Relaxed structures: P42/mnm IrO2(100) on Fm-3m ThN(111)

4 cells of IrO2(100) on 5 of ThN(111), with [001] along [1-21]; the film is strained by +2.0% and +0.0% in the plane and −1.5% along its normal. The learned potential PET-MAD placed the film on the substrate, for up to three pairs of terminations. DFT then relaxed up to 6 Å on each side of the interface, with the rest of the substrate held and the rest of the film rigid, and the same atoms of each slab alone.

The interface (24 Ir, 20 N, 48 O and 20 Th atoms), relaxed in r2SCAN+rVV10:
112
Lattice="0 6.3202 0 -9.1225 -3.1601 0 0 0 38.4" pbc="T T F"
N -7.303 -2.106 7.146
N -5.479 1.055 7.146
N -1.83 1.055 7.146
N -3.655 4.215 7.146
N -0.005 4.215 7.146
Th -7.301 0.002 7.911
Th -3.652 0.002 7.911
Th -0.003 0.002 7.911
Th -5.476 3.162 7.911
Th -1.827 3.162 7.911
N -5.474 -1.052 9.78
N -7.298 2.108 9.78
N -3.65 2.108 9.78
N -0.001 2.108 9.78
N -1.825 5.268 9.78
Th -7.3 -2.106 11.028
Th -5.476 1.054 11.028
Th -1.827 1.054 11.028
Th -3.651 4.214 11.028
Th -0.002 4.214 11.028
N -0.031 0.054 12.428
N -1.808 3.076 12.445
N -7.229 -0.035 12.479
N -3.69 0.032 12.533
N -5.488 3.161 12.469
Th -9.105 -1.028 14.027
Th -7.347 2.159 13.981
Th -1.737 5.201 14.01
Th -5.433 -1.102 14.132
Th -3.609 1.973 14.337
N -3.531 4.134 14.744
N -5.675 1.156 15.121
N -1.602 0.92 15.337
N -7.447 -2.228 15.513
N -0.023 4.272 15.599
O -5.046 -1.071 16.585
Th -7.185 0.016 16.893
O -3.655 2.265 17.004
Th -0.139 -0.017 17.095
Th -5.628 3.292 17.552
O -8.915 -1.049 17.65
Th -1.691 3.121 17.739
Th -3.779 0.164 18.015
O -7.535 2.067 17.952
Ir -6.246 1.144 19.304
O -0.31 6.138 19.466
Ir -6.41 -1.358 19.641
Ir -1.847 1.097 19.742
Ir -1.881 4.951 19.726
O -4.932 -0.14 19.996
O -5.468 3.038 20.015
O -1.011 3.015 20.09
O -7.966 -1.817 20.668
O -7.805 1.309 20.82
O -3.316 1.449 20.95
O -3.326 4.512 20.938
Ir -8.72 2.909 21.536
Ir -8.795 -0.219 21.599
Ir -4.279 2.972 21.679
Ir -4.169 -0.189 21.781
O -0.581 1.346 22.412
O -5.163 -1.77 22.491
O -5.153 1.377 22.492
O -0.535 4.51 22.452
O -7.424 -0.231 23.018
O -7.471 2.939 23.053
O -2.87 2.944 23.076
O -2.845 -0.222 23.155
Ir -6.533 -1.796 23.863
Ir -6.534 1.355 23.857
Ir -1.929 1.36 23.865
Ir -1.929 4.512 23.873
O -5.624 -0.223 24.698
O -1.063 -0.223 24.698
O -5.624 2.937 24.698
O -1.063 2.938 24.698
O -7.905 -1.802 25.234
O -7.905 1.358 25.234
O -3.344 1.358 25.234
O -3.344 4.519 25.234
Ir -8.79 -0.217 26.068
Ir -4.228 -0.217 26.068
Ir -8.79 2.943 26.068
Ir -4.228 2.943 26.068
O -5.093 1.361 26.936
O -0.532 1.361 26.936
O -5.093 4.521 26.936
O -0.532 4.521 26.936
O -7.366 -0.218 27.411
O -2.805 -0.218 27.411
O -7.366 2.942 27.411
O -2.805 2.942 27.411
Ir -6.507 -1.797 28.286
Ir -6.507 1.363 28.286
Ir -1.945 1.363 28.286
Ir -1.945 4.523 28.286
O -5.681 -0.217 29.193
O -1.119 -0.217 29.193
O -5.681 2.943 29.193
O -1.119 2.943 29.193
O -7.912 -1.799 29.627
O -7.912 1.361 29.627
O -3.35 1.361 29.627
O -3.35 4.521 29.627
Ir -8.82 -0.218 30.478
Ir -4.259 -0.218 30.478
Ir -8.82 2.942 30.478
Ir -4.259 2.942 30.478
O -4.787 1.362 31.485
O -0.226 1.362 31.485
O -4.787 4.522 31.485
O -0.226 4.522 31.485

The strained slab of P42/mnm IrO2(100) alone (24 Ir and 48 O atoms), relaxed in r2SCAN+rVV10:
72
Lattice="0 6.3202 0 -9.1225 -3.1601 0 0 0 26.88" pbc="T T F"
O -7.155 -0.354 7.014
O -2.594 -0.354 7.014
O -7.155 2.806 7.014
O -2.594 2.806 7.014
Ir -6.47 -1.935 7.939
Ir -6.47 1.226 7.939
Ir -1.909 1.226 7.938
Ir -1.909 4.386 7.939
O -5.536 -0.354 8.749
O -5.536 2.806 8.749
O -0.975 2.806 8.749
O -0.975 5.967 8.749
O -7.839 -1.932 9.286
O -7.839 1.228 9.286
O -3.278 1.228 9.286
O -3.278 4.388 9.286
Ir -8.721 -0.353 10.128
Ir -4.159 -0.353 10.128
Ir -8.721 2.807 10.128
Ir -4.159 2.807 10.128
O -5.027 1.226 10.982
O -0.466 1.226 10.982
O -5.027 4.386 10.982
O -0.466 4.386 10.982
O -7.299 -0.353 11.491
O -2.737 -0.353 11.491
O -7.299 2.807 11.491
O -2.737 2.807 11.491
Ir -6.432 -1.933 12.342
Ir -6.433 1.227 12.342
Ir -1.871 1.227 12.341
Ir -1.871 4.387 12.342
O -5.551 -0.352 13.174
O -5.551 2.808 13.174
O -0.989 2.808 13.174
O -0.989 5.968 13.174
O -7.832 -1.931 13.71
O -7.832 1.229 13.71
O -3.27 1.229 13.71
O -3.27 4.389 13.71
Ir -8.716 -0.347 14.544
Ir -4.155 -0.347 14.544
Ir -8.716 2.813 14.544
Ir -4.155 2.813 14.544
O -5.019 1.232 15.412
O -0.458 1.232 15.412
O -5.019 4.392 15.412
O -0.458 4.392 15.412
O -7.292 -0.347 15.887
O -2.731 -0.347 15.887
O -7.292 2.813 15.887
O -2.731 2.813 15.887
Ir -6.433 -1.927 16.761
Ir -6.433 1.233 16.761
Ir -1.872 1.233 16.761
Ir -1.872 4.393 16.761
O -5.607 -0.347 17.669
O -1.046 -0.347 17.669
O -5.607 2.813 17.669
O -1.046 2.814 17.669
O -7.838 -1.928 18.102
O -7.838 1.232 18.102
O -3.277 1.232 18.102
O -3.277 4.392 18.102
Ir -8.746 -0.348 18.953
Ir -4.185 -0.348 18.953
Ir -8.746 2.812 18.953
Ir -4.185 2.812 18.953
O -4.714 1.233 19.96
O -0.153 1.233 19.96
O -4.714 4.393 19.96
O -0.153 4.393 19.96
